Relaxed structures from a DFT study of Sn on Al's site at the intrinsic stacking fault on (111) in AlP (F-43m)

They can include metastable forms, forms that only their symmetry keeps from distorting, and reference structures, such as a clean host or a free molecule. Many lattices were held, and may come from another functional. Learned potentials proposed many of the starting structures, and made any amorphous part.

A periodic cell with the fault and a point defect at one site (95 Al, 96 P and 1 Sn atoms, charge +1), relaxed in r2SCAN:
192
Lattice="11.6084 -6.7021 0 0 13.4042 0 0 0 25.2968" pbc="T T T"
P 5.804 -3.351 2.354
P 9.675 -3.352 2.356
P 0 0 2.356
P 3.87 0 2.355
P 7.739 0 2.354
P 1.935 3.351 2.356
P 5.804 3.351 2.355
P 9.674 3.351 2.354
P 0 6.702 2.354
P 3.87 6.702 2.354
P 7.739 6.702 2.354
P 1.935 10.054 2.356
Al 7.738 -4.468 3.136
Al 1.935 -1.116 3.139
Al 5.805 -1.117 3.137
Al 9.673 -1.117 3.136
Al 0.001 2.234 3.139
Al 3.869 2.234 3.139
Al 7.74 2.234 3.136
Al 1.935 5.586 3.137
Al 5.805 5.585 3.136
Al 9.673 5.585 3.138
Al 0 8.935 3.136
Al 3.869 8.936 3.136
P 7.737 -4.467 5.509
P 1.935 -1.117 5.514
P 5.804 -1.117 5.511
P 9.671 -1.116 5.509
P 0 2.234 5.515
P 3.87 2.234 5.514
P 7.742 2.236 5.508
P 1.935 5.584 5.511
P 5.807 5.586 5.509
P 9.674 5.585 5.511
P 0 8.933 5.509
P 3.869 8.933 5.509
Al 7.738 -2.234 6.293
Al 11.605 -2.231 6.287
Al 1.935 1.117 6.292
Al 5.809 1.118 6.287
Al 9.674 1.117 6.291
Al 3.873 4.471 6.287
Al 7.739 4.468 6.293
Al 1.934 7.818 6.293
Al 5.804 7.819 6.292
Al 9.669 7.82 6.287
Al -0.001 11.166 6.287
Al 3.871 11.166 6.287
P 9.664 -5.58 8.663
P 7.738 -2.234 8.668
P 11.599 -2.228 8.663
P 1.935 1.117 8.681
P 5.815 1.122 8.662
P 9.674 1.117 8.665
P 3.879 4.474 8.662
P 7.74 4.469 8.668
P 1.935 7.818 8.668
P 5.804 7.819 8.666
P -0.001 11.159 8.662
P 3.87 11.159 8.662
Al 3.885 -0.009 9.411
Al 1.935 3.368 9.412
Al 11.594 6.693 9.412
Al 9.67 -3.349 9.458
Al 7.744 -0.002 9.458
Al 11.607 0.005 9.458
Al 9.669 3.347 9.458
Al 5.808 3.353 9.457
Al 3.871 6.708 9.458
Al 7.733 6.701 9.458
Al 1.935 10.049 9.458
Al 5.808 10.049 9.458
P 5.816 -3.358 11.839
P 9.672 -3.351 11.841
P 3.975 -0.061 11.805
P 7.751 -0.007 11.839
P 9.662 3.344 11.839
P 5.805 3.351 11.841
P 1.935 3.473 11.806
P 11.503 6.641 11.806
P 0 6.715 11.839
P 3.87 6.716 11.839
P 7.726 6.695 11.839
P 1.935 10.052 11.841
Al 7.739 -2.234 12.648
Sn 1.934 1.117 12.65
Al 9.674 1.117 12.645
Al 7.739 4.468 12.648
Al 1.934 7.819 12.648
Al 5.804 7.819 12.646
Al 11.569 -2.2 12.659
Al 5.854 1.134 12.659
Al 11.598 4.416 12.659
Al 3.909 4.503 12.659
Al 9.623 7.836 12.659
Al 3.88 11.118 12.659
P 9.668 -5.581 15.026
P 7.739 -2.234 15.021
P 11.602 -2.231 15.026
P 5.81 1.121 15.025
P 9.674 1.117 15.019
P 3.876 4.471 15.026
P 7.74 4.468 15.021
P 1.935 7.819 15.021
P 5.804 7.819 15.019
P 0 11.163 15.026
P 3.869 11.163 15.026
P 1.935 1.117 15.155
Al 5.811 -3.356 15.819
Al 9.668 -3.347 15.825
Al 3.913 -0.025 15.844
Al 7.746 -0.003 15.819
Al 9.668 3.346 15.819
Al 1.935 3.401 15.844
Al 5.81 3.354 15.825
Al -0.001 6.71 15.819
Al 3.871 6.71 15.819
Al 7.732 6.699 15.819
Al 11.565 6.677 15.845
Al 1.935 10.046 15.825
P 5.805 -3.351 18.182
P 9.672 -3.35 18.185
P 3.873 -0.002 18.198
P 7.74 -0.001 18.182
P 1.935 3.355 18.198
P 5.806 3.352 18.185
P 9.673 3.35 18.182
P 0.001 6.703 18.182
P 3.87 6.703 18.182
P 7.738 6.702 18.182
P 11.604 6.7 18.198
P 1.935 10.051 18.185
Al 11.604 -4.465 18.981
Al 5.812 -1.121 18.982
Al 9.675 -1.115 18.976
Al 3.875 2.237 18.981
Al 7.74 2.233 18.976
Al 11.607 2.234 18.976
Al 1.935 5.594 18.982
Al 5.804 5.587 18.976
Al 9.666 5.58 18.982
Al 3.872 8.936 18.976
Al 7.738 8.935 18.976
Al 1.935 12.281 18.981
P 7.739 -4.469 21.34
P 1.935 -1.118 21.343
P 5.807 -1.118 21.344
P 9.675 -1.117 21.34
P 0 2.234 21.343
P 3.87 2.234 21.343
P 7.739 2.233 21.34
P 1.935 5.588 21.344
P 5.804 5.586 21.34
P 9.671 5.584 21.344
P 0 8.937 21.34
P 3.87 8.937 21.34
Al 9.673 -5.586 22.13
Al 3.87 -2.234 22.13
Al 7.742 -2.235 22.13
Al 1.935 1.117 22.13
Al 5.806 1.117 22.13
Al 9.674 1.117 22.128
Al 0 4.469 22.13
Al 3.87 4.469 22.13
Al 7.737 4.466 22.13
Al 1.935 7.822 22.13
Al 5.804 7.82 22.128
Al -0.001 11.169 22.13
P 9.674 -5.586 24.496
P 3.87 -2.234 24.496
P 7.741 -2.235 24.496
P 1.935 1.117 24.496
P 5.805 1.117 24.496
P 9.674 1.117 24.495
P 0 4.468 24.496
P 3.87 4.469 24.496
P 7.738 4.467 24.496
P 1.935 7.821 24.496
P 5.804 7.819 24.495
P -0.001 11.17 24.496
Al 5.805 -3.351 25.281
Al 9.675 -3.352 25.283
Al 0 0 25.282
Al 3.87 0 25.282
Al 7.74 -0.001 25.281
Al 1.935 3.351 25.282
Al 5.803 3.35 25.282
Al 9.673 3.351 25.281
Al 0 6.703 25.281
Al 3.869 6.703 25.281
Al 7.739 6.702 25.281
Al 1.935 10.054 25.282

A periodic cell with the fault and a point defect at one site (95 Al, 96 P and 1 Sn atoms, charge +1), relaxed in r2SCAN:
192
Lattice="11.6084 -6.7021 0 0 13.4042 0 0 0 25.2968" pbc="T T T"
P 5.801 -3.349 2.35
P 9.673 -3.351 2.351
P 0 0 2.352
P 3.871 0 2.351
P 7.739 0 2.353
P 9.674 3.35 2.351
P 1.936 3.352 2.351
P 5.808 3.353 2.35
P 0 6.698 2.35
P 3.87 6.702 2.353
P 7.738 6.702 2.351
P 1.935 10.052 2.352
Al 7.735 -4.466 3.126
Al 1.936 -1.118 3.127
Al 5.805 -1.117 3.134
Al 9.674 -1.117 3.134
Al 0 2.235 3.127
Al 3.874 2.236 3.127
Al 7.74 2.233 3.134
Al 1.936 5.585 3.135
Al 5.804 5.586 3.134
Al 9.673 5.584 3.127
Al 0 8.932 3.127
Al 3.87 8.936 3.134
P 7.727 -4.461 5.502
P 1.94 -1.12 5.507
P 5.804 -1.116 5.51
P 9.673 -1.118 5.51
P 0.001 2.24 5.507
P 3.883 2.241 5.502
P 7.74 2.234 5.51
P 1.936 5.584 5.51
P 5.805 5.586 5.51
P 9.669 5.582 5.507
P 0 8.921 5.502
P 3.868 8.936 5.51
Al 9.664 -5.58 6.242
Al 1.945 1.122 6.243
Al 0 11.159 6.243
Al 3.876 -2.238 6.295
Al 7.738 -2.229 6.294
Al 5.809 1.115 6.294
Al 9.67 1.114 6.294
Al 0 4.475 6.295
Al 3.871 4.473 6.295
Al 7.732 4.464 6.295
Al 1.939 7.816 6.294
Al 5.8 7.817 6.294
P 9.567 -5.523 8.628
P 2.043 1.179 8.628
P 0 11.046 8.629
P 3.871 -2.235 8.67
P 7.727 -2.227 8.668
P 5.817 1.124 8.668
P 9.674 1.102 8.668
P 0 4.47 8.67
P 3.882 4.475 8.668
P 7.737 4.467 8.67
P 1.935 7.804 8.668
P 5.792 7.826 8.668
Al 5.804 -3.351 9.48
Al 9.663 -3.3 9.487
Sn 0 0 9.47
Al 3.92 -0.017 9.487
Al 7.739 0 9.476
Al 9.634 3.316 9.487
Al 1.946 3.402 9.487
Al 5.805 3.351 9.48
Al 0 6.702 9.48
Al 3.87 6.702 9.476
Al 7.689 6.686 9.487
Al 1.974 10.018 9.487
P 7.739 0 11.849
P 3.87 6.702 11.849
P 5.806 -3.352 11.852
P 9.675 -3.345 11.854
P 3.875 -0.005 11.854
P 9.668 3.349 11.854
P 1.934 3.357 11.854
P 5.803 3.35 11.852
P 0 6.703 11.852
P 7.734 6.698 11.855
P 1.941 10.051 11.854
P 0 0 11.976
Al 9.633 -5.561 12.678
Al 3.876 -2.238 12.661
Al 7.735 -2.23 12.655
Al 1.976 1.141 12.678
Al 5.811 1.119 12.655
Al 9.672 1.11 12.655
Al 0 4.475 12.661
Al 3.874 4.473 12.655
Al 7.733 4.464 12.661
Al 1.936 7.813 12.655
Al 5.798 7.821 12.655
Al 0 11.122 12.678
P 9.67 -5.583 15.039
P 3.87 -2.234 15.029
P 7.739 -2.234 15.025
P 1.939 1.119 15.039
P 5.805 1.117 15.025
P 9.674 1.116 15.025
P 0 4.468 15.029
P 3.87 4.468 15.025
P 7.739 4.468 15.029
P 1.935 7.818 15.025
P 5.804 7.819 15.025
P 0 11.166 15.039
Al 5.806 -3.352 15.818
Al 9.672 -3.345 15.823
Al 0 0 15.822
Al 3.876 -0.002 15.823
Al 7.739 0 15.817
Al 9.669 3.346 15.823
Al 1.937 3.357 15.823
Al 5.803 3.35 15.818
Al 0 6.704 15.818
Al 3.87 6.702 15.817
Al 7.733 6.7 15.823
Al 1.94 10.048 15.823
P 5.805 -3.351 18.181
P 9.674 -3.35 18.185
P 0 0 18.184
P 3.871 0 18.184
P 7.739 0 18.181
P 9.673 3.35 18.184
P 1.935 3.352 18.185
P 5.804 3.351 18.181
P 0 6.702 18.181
P 3.87 6.702 18.18
P 7.738 6.702 18.184
P 1.936 10.052 18.185
Al 7.739 -4.468 18.972
Al 1.936 -1.118 18.971
Al 5.806 -1.118 18.971
Al 9.674 -1.115 18.971
Al 0 2.235 18.971
Al 3.871 2.234 18.972
Al 7.738 2.233 18.971
Al 1.935 5.587 18.971
Al 5.803 5.584 18.971
Al 9.673 5.584 18.971
Al 0 8.935 18.972
Al 3.871 8.935 18.971
P 7.739 -4.468 21.338
P 1.935 -1.117 21.337
P 5.805 -1.117 21.337
P 9.674 -1.117 21.338
P 0 2.234 21.337
P 3.87 2.234 21.338
P 7.739 2.233 21.337
P 1.935 5.586 21.338
P 5.804 5.585 21.337
P 9.674 5.585 21.337
P 0.001 8.936 21.338
P 3.87 8.936 21.337
Al 9.674 -5.585 22.122
Al 3.87 -2.234 22.122
Al 7.74 -2.234 22.123
Al 1.935 1.117 22.122
Al 5.805 1.117 22.123
Al 9.674 1.117 22.123
Al 0.001 4.468 22.122
Al 3.87 4.468 22.123
Al 7.739 4.468 22.122
Al 1.935 7.819 22.123
Al 5.805 7.819 22.123
Al 0 11.17 22.122
P 9.674 -5.585 24.492
P 3.87 -2.234 24.492
P 7.739 -2.234 24.493
P 1.935 1.117 24.492
P 5.805 1.117 24.493
P 9.674 1.117 24.493
P 0 4.468 24.492
P 3.87 4.468 24.493
P 7.74 4.468 24.492
P 1.936 7.819 24.493
P 5.804 7.819 24.493
P 0 11.17 24.492
Al 5.804 -3.351 25.274
Al 9.674 -3.351 25.275
Al 0 0 25.274
Al 3.87 0 25.275
Al 7.739 0 25.277
Al 1.935 3.351 25.275
Al 5.805 3.351 25.274
Al 9.674 3.351 25.275
Al 0 6.701 25.274
Al 3.87 6.702 25.277
Al 7.739 6.702 25.274
Al 1.935 10.053 25.275

A periodic cell with the fault and a point defect at one site (95 Al, 96 P and 1 Sn atoms, charge +1), relaxed in r2SCAN:
192
Lattice="11.6084 -6.7021 0 0 13.4042 0 0 0 25.2968" pbc="T T T"
P 5.806 -3.352 2.36
P 9.674 -3.351 2.36
P 0.001 0 2.359
P 3.87 -0.001 2.36
P 7.739 0 2.358
P 1.935 3.351 2.36
P 5.803 3.35 2.36
P 9.674 3.351 2.36
P 0.001 6.704 2.36
P 3.87 6.702 2.358
P 7.739 6.702 2.36
P 1.936 10.053 2.36
Al 7.741 -4.469 3.146
Al 1.935 -1.117 3.145
Al 5.805 -1.118 3.144
Al 9.674 -1.116 3.144
Al 0 2.234 3.145
Al 3.869 2.233 3.146
Al 7.739 2.234 3.144
Al 1.935 5.586 3.144
Al 5.804 5.585 3.144
Al 9.674 5.585 3.145
Al 0 8.937 3.146
Al 3.871 8.936 3.144
P 7.741 -4.469 5.516
P 1.935 -1.117 5.516
P 5.805 -1.117 5.513
P 9.674 -1.117 5.513
P 0.001 2.234 5.516
P 3.869 2.233 5.516
P 7.74 2.234 5.514
P 1.936 5.585 5.514
P 5.804 5.585 5.513
P 9.674 5.585 5.516
P 0 8.937 5.516
P 3.87 8.935 5.513
Al 9.675 -5.586 6.299
Al 3.871 -2.235 6.295
Al 7.739 -2.234 6.296
Al 1.934 1.116 6.299
Al 5.805 1.117 6.296
Al 9.674 1.116 6.296
Al 0 4.469 6.295
Al 3.87 4.468 6.296
Al 7.739 4.467 6.295
Al 1.935 7.818 6.296
Al 5.804 7.819 6.296
Al 0 11.171 6.3
P 9.674 -5.585 8.675
P 3.871 -2.235 8.668
P 7.738 -2.233 8.668
P 1.935 1.117 8.675
P 5.806 1.118 8.668
P 9.674 1.115 8.668
P 0 4.469 8.667
P 3.871 4.468 8.668
P 7.738 4.467 8.668
P 1.935 7.817 8.668
P 5.803 7.819 8.668
P 0.001 11.169 8.675
Al 5.805 -3.352 9.457
Al 9.673 -3.347 9.452
Al 0 -0.001 9.458
Al 3.874 -0.002 9.452
Al 7.739 0 9.457
Al 9.671 3.348 9.452
Al 1.936 3.355 9.452
Al 5.804 3.351 9.457
Al 0 6.702 9.457
Al 3.87 6.702 9.457
Al 7.735 6.7 9.452
Al 1.939 10.05 9.452
P 5.806 -3.352 11.839
P 9.673 -3.34 11.834
P 3.88 -0.005 11.834
P 7.739 0 11.838
P 9.665 3.344 11.834
P 1.936 3.362 11.834
P 5.803 3.35 11.84
P 0.001 6.703 11.84
P 3.87 6.702 11.838
P 7.729 6.697 11.834
P 1.945 10.046 11.834
P 0 0 11.855
Al 9.658 -5.577 12.581
Al 3.873 -2.237 12.627
Al 7.735 -2.23 12.628
Al 1.95 1.125 12.581
Al 5.81 1.118 12.628
Al 9.673 1.111 12.628
Al 0 4.472 12.627
Al 3.874 4.472 12.628
Al 7.736 4.466 12.627
Al 1.936 7.813 12.628
Al 5.799 7.82 12.628
Al 0.001 11.152 12.581
P 9.569 -5.525 14.975
P 3.872 -2.236 15.009
P 7.729 -2.227 15.009
P 5.816 1.123 15.01
P 9.674 1.104 15.009
P 2.04 1.177 14.976
P 0 4.471 15.01
P 3.881 4.475 15.01
P 7.737 4.467 15.009
P 1.936 7.806 15.01
P 5.793 7.825 15.009
P 0.001 11.049 14.976
Al 5.806 -3.352 15.812
Al 9.666 -3.299 15.823
Sn 0 0 15.815
Al 3.92 -0.019 15.823
Al 7.739 0 15.811
Al 9.633 3.318 15.823
Al 1.944 3.404 15.823
Al 5.803 3.35 15.812
Al 0 6.703 15.812
Al 3.87 6.702 15.811
Al 7.69 6.683 15.823
Al 1.976 10.02 15.823
P 5.804 -3.351 18.178
P 9.669 -3.347 18.183
P 3.876 0.002 18.183
P 7.74 0 18.178
P 9.673 3.345 18.183
P 1.94 3.355 18.183
P 5.805 3.351 18.178
P 0.001 6.701 18.178
P 3.87 6.702 18.178
P 7.733 6.704 18.183
P 1.936 10.047 18.183
P 0.001 -0.001 18.315
Al 7.734 -4.465 18.98
Al 1.979 -1.143 19.006
Al 5.812 -1.12 18.979
Al 9.674 -1.109 18.979
Al 3.876 2.237 18.98
Al 7.733 2.229 18.979
Al 0 2.284 19.005
Al 1.936 5.593 18.98
Al 5.797 5.582 18.979
Al 9.63 5.56 19.005
Al 0.001 8.93 18.98
Al 3.877 8.932 18.979
P 7.738 -4.467 21.342
P 5.806 -1.117 21.342
P 9.674 -1.116 21.342
P 3.871 2.235 21.342
P 7.738 2.233 21.342
P 1.935 5.586 21.342
P 5.803 5.585 21.342
P 0 8.935 21.342
P 3.871 8.935 21.342
P 1.939 -1.12 21.36
P 0 2.239 21.359
P 9.67 5.582 21.359
Al 9.669 -5.582 22.14
Al 3.878 -2.239 22.143
Al 7.74 -2.233 22.135
Al 1.941 1.12 22.14
Al 5.805 1.116 22.135
Al 9.673 1.117 22.135
Al 0 4.477 22.143
Al 3.869 4.469 22.135
Al 7.731 4.464 22.143
Al 1.936 7.819 22.135
Al 5.805 7.818 22.135
Al 0 11.164 22.14
P 9.673 -5.585 24.502
P 3.872 -2.236 24.505
P 7.74 -2.234 24.499
P 1.936 1.117 24.502
P 5.804 1.116 24.499
P 9.674 1.118 24.499
P 0.001 4.471 24.504
P 3.869 4.468 24.499
P 7.737 4.467 24.504
P 1.936 7.82 24.499
P 5.805 7.818 24.499
P 0 11.169 24.503
Al 5.808 -3.353 25.29
Al 9.674 -3.35 25.29
Al 0.001 0 25.289
Al 3.871 0 25.29
Al 7.739 0 25.288
Al 5.802 3.349 25.29
Al 1.935 3.352 25.29
Al 9.673 3.35 25.29
Al 0.001 6.705 25.29
Al 3.87 6.702 25.288
Al 7.738 6.702 25.29
Al 1.936 10.052 25.29

A periodic cell with the fault and a point defect at one site (95 Al, 96 P and 1 Sn atoms, charge +1), relaxed in r2SCAN:
192
Lattice="11.6084 -6.7021 0 0 13.4042 0 0 0 25.2968" pbc="T T T"
P 5.803 -3.351 2.35
P 9.661 -3.344 2.343
P 3.874 -0.003 2.348
P 7.739 0.001 2.35
P 1.935 3.358 2.348
P 5.817 3.359 2.342
P 9.674 3.351 2.35
P -0.001 6.701 2.35
P 3.87 6.702 2.35
P 7.739 6.704 2.35
P 11.603 6.699 2.348
P 1.934 10.038 2.342
Al 11.598 -4.462 3.083
Al 5.811 -1.12 3.134
Al 9.673 -1.112 3.135
Al 3.879 2.24 3.083
Al 7.743 2.232 3.135
Al 11.604 2.231 3.135
Al 1.935 5.593 3.135
Al 5.805 5.59 3.135
Al 9.667 5.581 3.135
Al 3.873 8.934 3.135
Al 7.734 8.935 3.135
Al 1.934 12.276 3.083
P 7.727 -4.462 5.509
P 11.502 -4.406 5.469
P 5.807 -1.118 5.51
P 9.662 -1.11 5.509
P 7.752 2.24 5.509
P 3.977 2.296 5.469
P 1.935 5.589 5.51
P 5.815 5.593 5.509
P 9.67 5.583 5.51
P -0.001 8.922 5.509
P 3.87 8.923 5.509
P 1.933 12.164 5.469
Al 7.74 -2.235 6.314
Al 11.599 -2.181 6.322
Sn 1.935 1.117 6.307
Al 5.854 1.099 6.322
Al 9.674 1.117 6.311
Al 11.567 4.434 6.322
Al 3.879 4.521 6.322
Al 7.737 4.467 6.314
Al 1.935 7.821 6.314
Al 5.804 7.82 6.311
Al 9.624 7.801 6.322
Al 3.91 11.137 6.322
P 9.669 -5.582 8.683
P 7.739 -2.233 8.679
P 11.604 -2.231 8.682
P 5.809 1.12 8.682
P 9.674 1.117 8.678
P 3.874 4.472 8.682
P 7.74 4.469 8.679
P 1.935 7.819 8.679
P 5.804 7.82 8.678
P -0.001 11.165 8.682
P 3.869 11.165 8.682
P 1.934 1.118 8.807
Al 5.809 -3.355 9.485
Al 9.669 -3.347 9.487
Al 3.911 -0.023 9.51
Al 7.745 -0.002 9.485
Al 9.668 3.347 9.485
Al 1.935 3.4 9.51
Al 5.81 3.355 9.487
Al -0.001 6.709 9.485
Al 3.871 6.71 9.485
Al 7.732 6.7 9.485
Al 11.567 6.678 9.51
Al 1.935 10.047 9.487
P 5.805 -3.351 11.854
P 9.675 -3.351 11.856
P 3.874 -0.002 11.87
P 7.74 0 11.854
P 1.935 3.356 11.87
P 5.804 3.351 11.855
P 9.673 3.351 11.854
P 0 6.704 11.854
P 3.87 6.704 11.854
P 7.738 6.702 11.854
P 11.605 6.7 11.87
P 1.935 10.054 11.856
Al 9.667 -5.583 12.659
Al 7.739 -2.234 12.653
Al 11.603 -2.229 12.659
Al 1.935 1.118 12.659
Al 5.811 1.12 12.658
Al 9.674 1.117 12.652
Al 3.875 4.474 12.659
Al 7.739 4.469 12.652
Al 11.607 4.461 12.659
Al 1.935 7.82 12.653
Al 5.805 7.82 12.652
Al 3.871 11.164 12.659
P 9.673 -5.584 15.028
P 3.87 -2.235 15.027
P 7.739 -2.233 15.024
P 1.935 1.118 15.027
P 5.806 1.118 15.027
P 9.674 1.118 15.023
P -0.001 4.469 15.027
P 3.871 4.469 15.027
P 7.74 4.469 15.023
P 1.935 7.819 15.024
P 5.805 7.82 15.023
P 0 11.169 15.027
Al 5.806 -3.351 15.812
Al 9.673 -3.35 15.814
Al -0.001 0 15.813
Al 3.871 0 15.813
Al 7.741 0 15.813
Al 1.935 3.353 15.813
Al 5.806 3.352 15.814
Al 9.673 3.351 15.812
Al 0 6.704 15.812
Al 3.87 6.704 15.812
Al 7.738 6.702 15.813
Al 1.935 10.052 15.814
P 5.805 -3.351 18.178
P 9.674 -3.35 18.18
P 0 0 18.179
P 3.87 0 18.179
P 7.74 0 18.178
P 1.935 3.352 18.179
P 5.805 3.352 18.179
P 9.674 3.351 18.178
P 0 6.703 18.178
P 3.87 6.703 18.178
P 7.739 6.703 18.178
P 1.935 10.053 18.18
Al 7.739 -4.468 18.964
Al 1.935 -1.117 18.963
Al 5.805 -1.117 18.963
Al 9.674 -1.116 18.964
Al 0 2.235 18.964
Al 3.87 2.235 18.963
Al 7.739 2.234 18.964
Al 1.935 5.586 18.963
Al 5.804 5.586 18.964
Al 9.674 5.585 18.963
Al 0 8.937 18.964
Al 3.87 8.937 18.964
P 7.739 -4.468 21.334
P 1.935 -1.117 21.333
P 5.804 -1.116 21.332
P 9.674 -1.116 21.334
P 0 2.235 21.334
P 3.87 2.234 21.333
P 7.74 2.234 21.334
P 1.935 5.585 21.332
P 5.805 5.586 21.334
P 9.674 5.586 21.332
P 0 8.936 21.334
P 3.87 8.936 21.334
Al 9.674 -5.585 22.115
Al 3.87 -2.234 22.115
Al 7.738 -2.233 22.115
Al 1.935 1.117 22.115
Al 5.805 1.118 22.115
Al 9.674 1.117 22.117
Al 0 4.469 22.115
Al 3.87 4.469 22.115
Al 7.74 4.469 22.115
Al 1.935 7.819 22.115
Al 5.804 7.82 22.117
Al 0 11.17 22.115
P 9.673 -5.584 24.489
P 3.869 -2.235 24.489
P 7.736 -2.232 24.487
P 1.935 1.117 24.489
P 5.805 1.118 24.488
P 9.674 1.117 24.49
P -0.001 4.469 24.489
P 3.871 4.469 24.488
P 7.742 4.47 24.487
P 1.935 7.816 24.487
P 5.804 7.819 24.49
P 0 11.169 24.488
Al 11.607 -6.703 25.264
Al 5.804 -3.351 25.271
Al 9.67 -3.348 25.264
Al 3.871 0 25.264
Al 7.739 0.001 25.271
Al 1.935 3.353 25.264
Al 5.808 3.354 25.263
Al 9.674 3.351 25.271
Al -0.001 6.703 25.271
Al 3.87 6.703 25.271
Al 7.739 6.703 25.271
Al 1.935 10.049 25.263

A periodic cell with the fault and a point defect at one site (95 Al, 96 P and 1 Sn atoms, charge +1), relaxed in r2SCAN:
192
Lattice="11.6084 -6.7021 0 0 13.4042 0 0 0 25.2968" pbc="T T T"
Al 5.811 -3.355 0.002
Al 9.669 -3.348 0.002
Al 3.912 -0.024 0.027
Al 7.746 -0.003 0.001
Al 9.668 3.347 0.001
Al 1.935 3.4 0.027
Al 5.81 3.354 0.002
Al 0 6.71 0.001
Al 3.871 6.709 0.001
Al 7.733 6.699 0.001
Al 11.566 6.678 0.027
Al 1.935 10.047 0.003
P 5.806 -3.351 2.365
P 9.673 -3.35 2.364
P 3.874 -0.002 2.381
P 7.74 0 2.364
P 1.935 3.356 2.381
P 5.806 3.352 2.364
P 9.673 3.351 2.364
P 0 6.703 2.365
P 3.87 6.703 2.364
P 7.738 6.702 2.364
P 11.605 6.7 2.381
P 1.935 10.052 2.364
Al 7.739 -4.469 3.157
Al 11.603 -4.465 3.162
Al 5.812 -1.121 3.165
Al 9.675 -1.116 3.157
Al 3.875 2.237 3.162
Al 7.74 2.233 3.157
Al 1.935 5.594 3.164
Al 5.804 5.586 3.157
Al 9.667 5.581 3.164
Al -0.001 8.937 3.157
Al 3.871 8.936 3.158
Al 1.935 12.281 3.162
P 7.74 -4.468 5.522
P 1.935 -1.118 5.525
P 5.807 -1.118 5.527
P 9.674 -1.117 5.522
P 0 2.235 5.525
P 3.871 2.235 5.525
P 7.74 2.234 5.522
P 1.935 5.588 5.527
P 5.804 5.586 5.522
P 9.672 5.584 5.526
P 0 8.937 5.522
P 3.87 8.936 5.522
Al 9.673 -5.585 6.312
Al 3.871 -2.235 6.312
Al 7.742 -2.235 6.313
Al 1.935 1.117 6.311
Al 5.806 1.117 6.312
Al 9.674 1.117 6.311
Al 0 4.469 6.312
Al 3.871 4.469 6.312
Al 7.737 4.467 6.312
Al 1.935 7.822 6.313
Al 5.805 7.82 6.311
Al 0 11.17 6.312
P 9.674 -5.585 8.678
P 3.87 -2.234 8.678
P 7.74 -2.234 8.678
P 1.935 1.117 8.677
P 5.805 1.117 8.678
P 9.674 1.117 8.677
P 0 4.468 8.678
P 3.87 4.469 8.678
P 7.739 4.468 8.678
P 1.935 7.82 8.679
P 5.805 7.819 8.677
P 0 11.17 8.678
Al 5.805 -3.351 9.469
Al 9.675 -3.351 9.47
Al 0 0 9.469
Al 3.87 0 9.469
Al 7.74 0 9.469
Al 1.935 3.351 9.468
Al 5.804 3.351 9.469
Al 9.674 3.351 9.469
Al 0 6.702 9.469
Al 3.87 6.703 9.469
Al 7.739 6.702 9.469
Al 1.935 10.054 9.47
P 5.804 -3.351 11.846
P 9.674 -3.351 11.846
P 0 0 11.845
P 3.87 0 11.845
P 7.74 0 11.845
P 1.935 3.351 11.845
P 5.805 3.351 11.846
P 9.674 3.35 11.845
P 0 6.702 11.846
P 3.871 6.702 11.845
P 7.739 6.703 11.845
P 1.935 10.053 11.846
Al 9.674 -5.585 12.632
Al 3.87 -2.234 12.632
Al 7.739 -2.234 12.631
Al 1.935 1.117 12.632
Al 5.805 1.117 12.632
Al 9.674 1.117 12.634
Al 0 4.468 12.632
Al 3.87 4.468 12.632
Al 7.74 4.469 12.631
Al 1.935 7.818 12.631
Al 5.805 7.819 12.634
Al 0 11.17 12.632
P 9.673 -5.585 15.012
P 3.87 -2.235 15.012
P 7.736 -2.232 15.011
P 1.935 1.117 15.012
P 5.806 1.117 15.012
P 9.674 1.117 15.013
P -0.001 4.468 15.012
P 3.871 4.468 15.012
P 7.743 4.47 15.01
P 1.935 7.815 15.011
P 5.805 7.819 15.013
P 0.001 11.169 15.012
Al 5.804 -3.352 15.792
Al 9.67 -3.349 15.785
Al -0.001 -0.001 15.785
Al 3.871 -0.001 15.785
Al 7.74 0 15.792
Al 1.935 3.352 15.786
Al 5.809 3.353 15.784
Al 9.674 3.35 15.792
Al 0 6.702 15.793
Al 3.871 6.702 15.792
Al 7.739 6.703 15.792
Al 1.935 10.048 15.785
P 5.804 -3.351 18.168
P 9.662 -3.344 18.161
P 3.875 -0.003 18.166
P 7.739 0.001 18.168
P 1.935 3.357 18.166
P 5.817 3.358 18.16
P 9.675 3.351 18.168
P 0 6.701 18.168
P 3.871 6.701 18.168
P 7.739 6.703 18.168
P 11.604 6.699 18.166
P 1.935 10.038 18.161
Al 11.599 -4.463 18.903
Al 3.88 2.239 18.902
Al 1.935 12.275 18.902
Al 5.811 -1.121 18.952
Al 9.674 -1.112 18.952
Al 7.744 2.232 18.952
Al 11.605 2.231 18.953
Al 1.935 5.593 18.952
Al 5.805 5.59 18.952
Al 9.667 5.581 18.952
Al 3.874 8.933 18.953
Al 7.735 8.934 18.953
P 7.727 -4.462 21.327
P 11.502 -4.406 21.289
P 5.807 -1.119 21.328
P 9.662 -1.11 21.327
P 7.752 2.24 21.327
P 3.978 2.296 21.288
P 1.935 5.589 21.328
P 5.816 5.593 21.327
P 9.671 5.583 21.328
P 0 8.922 21.327
P 3.87 8.923 21.327
P 1.935 12.164 21.288
Al 7.74 -2.235 22.132
Al 11.6 -2.181 22.141
Sn 1.936 1.117 22.127
Al 5.855 1.098 22.141
Al 9.674 1.117 22.13
Al 11.568 4.434 22.141
Al 3.879 4.521 22.141
Al 7.738 4.467 22.132
Al 1.935 7.82 22.132
Al 5.804 7.819 22.13
Al 9.624 7.8 22.141
Al 3.91 11.136 22.141
P 9.669 -5.583 24.502
P 7.739 -2.234 24.498
P 11.604 -2.231 24.502
P 5.81 1.119 24.502
P 9.674 1.117 24.497
P 3.874 4.471 24.502
P 7.74 4.469 24.498
P 1.935 7.819 24.498
P 5.804 7.819 24.497
P 0 11.164 24.502
P 3.871 11.165 24.502
P 1.935 1.117 24.629
